Relaxed surfaces of K2ZnP2Cd (Pmmn)

Miller indices refer to the conventional cell with roughly a = 4.2 Å, b = 10.1 Å, c = 7.3 Å. A slab's termination, or an adsorbate's site, needn't be the most stable one. Unless it was free, the lattice is the bulk crystal's, which may come from another functional.

A (010) slab (4 Cd, 8 K, 8 P and 4 Zn atoms), relaxed in r2SCAN:
24
Lattice="4.2129 0 0 0 7.3493 0 0 0 35.6964" pbc="T T F"
K 3.16 5.757 8.109
Cd 3.16 3.009 10.119
P 1.053 4.447 10.093
Zn 1.053 6.81 10.37
P 3.16 0.533 10.5
K 1.053 1.836 12.823
K 3.16 5.486 12.791
Zn 3.16 0.59 15.311
P 3.16 2.932 15.339
Cd 1.053 4.296 15.347
P 1.053 6.824 15.317
K 1.053 1.785 17.829
K 3.16 5.564 17.867
Cd 3.16 3.053 20.349
P 3.16 0.525 20.379
P 1.053 4.417 20.358
Zn 1.053 6.76 20.386
K 1.053 1.863 22.905
K 3.16 5.513 22.874
P 1.053 6.816 25.197
Zn 3.16 0.539 25.326
P 3.16 2.903 25.603
Cd 1.053 4.341 25.577
K 1.053 1.592 27.588

A (010) slab (4 Cd, 8 K, 8 P and 4 Zn atoms), relaxed in r2SCAN with the first 12 atoms held:
24
Lattice="4.2129 0 0 0 7.3493 0 0 0 33.2158" pbc="T T F"
P 3.16 0.522 12.821
Cd 3.16 3.055 12.821
P 1.053 4.417 12.821
Zn 1.053 6.756 12.821
K 3.16 5.551 15.328
K 1.053 1.798 15.354
Zn 3.16 0.593 17.861
P 3.16 2.932 17.861
Cd 1.053 4.294 17.861
P 1.053 6.827 17.861
K 1.053 1.798 20.369
K 3.16 5.551 20.395
Cd 1.053 4.329 7.455
Zn 3.16 0.604 7.584
P 1.053 6.861 7.843
P 3.16 2.939 7.908
K 1.053 1.809 10.216
K 3.16 5.541 10.176
Cd 3.16 3.057 22.945
P 3.16 0.522 23.005
P 1.053 4.422 23.008
Zn 1.053 6.758 22.952
K 1.053 1.818 25.474
K 3.16 5.535 25.458

A (120) slab (8 Cd, 16 K, 16 P and 8 Zn atoms), relaxed in r2SCAN:
48
Lattice="7.3493 0 0 0 13.1388 0 0 0 26.8909" pbc="T T F"
K 5.687 9.815 7.337
K 5.819 3.153 7.508
P 6.89 0.08 7.714
P 4.433 6.933 7.656
Cd 4.595 12.827 8.228
Zn 6.362 6.196 8.376
Cd 3.235 5.341 9.173
K 1.8 1.977 9.303
K 1.872 8.592 9.259
Zn 0.423 11.848 9.347
P 0.66 5.194 9.496
P 2.778 11.933 9.506
P 4.447 3.855 10.843
Zn 6.774 3.882 11.032
P 6.794 10.446 10.967
Cd 4.27 10.503 10.96
K 5.639 0.692 11.183
K 5.47 7.277 11.18
Cd 3.098 2.593 12.552
K 1.807 5.89 12.603
Zn 0.579 9.14 12.576
P 2.915 9.13 12.603
K 1.782 12.444 12.647
P 0.556 2.609 12.674
P 6.793 7.828 14.217
K 5.567 11.132 14.244
P 4.434 1.307 14.288
Zn 6.77 1.297 14.315
K 5.543 4.547 14.288
Cd 4.251 7.844 14.338
K 1.88 3.16 15.711
K 1.71 9.745 15.708
Zn 0.576 6.555 15.859
P 0.556 13.13 15.924
Cd 3.08 13.073 15.931
P 2.903 6.582 16.047
P 6.69 5.243 17.395
P 4.571 11.643 17.385
Zn 6.926 11.728 17.544
K 5.477 1.845 17.632
K 5.55 8.46 17.588
Cd 4.114 5.096 17.718
Zn 0.987 4.241 18.515
Cd 2.754 10.749 18.663
P 2.916 3.504 19.235
P 0.459 10.357 19.177
K 1.53 7.284 19.383
K 1.662 0.622 19.554

A (110) slab (6 Cd, 12 K, 12 P and 6 Zn atoms), relaxed in r2SCAN with the first 14 atoms held:
36
Lattice="7.3493 0 0 0 10.9263 0 0 0 27.2214" pbc="T T F"
K 1.798 4.257 11.667
K 5.551 9.72 11.667
P 0.522 1.107 12.634
Cd 3.055 1.107 12.634
Cd 4.294 6.57 12.634
P 6.827 6.57 12.634
K 5.551 3.42 13.6
K 1.798 8.884 13.6
P 4.417 0.295 14.577
Zn 6.756 0.295 14.577
Zn 0.593 5.758 14.577
P 2.932 5.758 14.577
K 1.798 2.633 15.554
K 5.551 8.096 15.554
K 5.755 0.037 7.634
P 0.456 2.224 8.517
P 6.822 8.024 8.612
K 5.951 4.701 8.911
Cd 2.742 2.288 9.14
Cd 4.552 7.728 9.265
K 1.693 10.122 9.522
Zn 6.921 1.752 10.598
Zn 0.386 7.268 10.605
P 4.551 1.906 10.674
P 2.749 7.395 10.792
P 6.652 4.998 16.382
P 0.632 10.547 16.508
Cd 4.061 5.088 16.71
Cd 3.246 10.552 16.692
Zn 0.959 4.637 17.808
K 5.482 2.317 17.908
Zn 6.297 10.155 17.912
K 2.168 7.631 18.539
P 2.881 4.215 18.769
P 4.348 10.03 18.895
K 2.035 1.227 19.63

A (001) slab (8 Cd, 16 K, 16 P and 8 Zn atoms), relaxed in r2SCAN:
48
Lattice="8.4258 0 0 0 10.0814 0 0 0 31.4979" pbc="T T F"
Cd 3.167 7.556 8.361
Cd 7.38 7.557 8.361
P 1.06 6.576 8.925
P 5.273 8.537 8.925
K 3.184 0.475 10.336
K 7.362 0.475 10.337
K 3.149 4.557 10.337
K 7.397 4.557 10.336
Zn 1.06 7.398 11.234
Zn 5.273 7.715 11.234
P 1.06 2.495 11.722
P 5.273 2.537 11.722
P 3.167 7.555 12.285
P 7.379 7.558 12.285
Zn 3.167 2.514 12.898
Zn 7.38 2.518 12.898
K 1.06 0.022 13.862
K 5.275 0.073 13.914
K 1.062 4.959 13.914
K 5.273 5.01 13.862
Cd 3.167 7.549 14.857
Cd 7.38 7.564 14.857
P 3.167 2.505 15.247
P 7.38 2.527 15.247
P 1.06 7.546 16.197
P 5.273 7.567 16.197
Cd 1.06 2.508 16.588
Cd 5.273 2.524 16.588
K 7.378 5.114 17.531
K 3.165 10 17.531
K 3.167 5.063 17.583
K 7.38 10.05 17.583
Zn 1.06 7.555 18.546
Zn 5.273 7.559 18.546
P 1.06 2.514 19.159
P 5.273 2.518 19.159
P 3.167 7.536 19.722
P 7.38 7.577 19.722
Zn 3.167 2.358 20.21
Zn 7.38 2.674 20.21
K 1.043 5.515 21.108
K 5.291 5.516 21.107
K 1.078 9.597 21.107
K 5.256 9.598 21.108
P 3.167 1.535 22.52
P 7.38 3.496 22.52
Cd 1.06 2.515 23.084
Cd 5.273 2.517 23.084
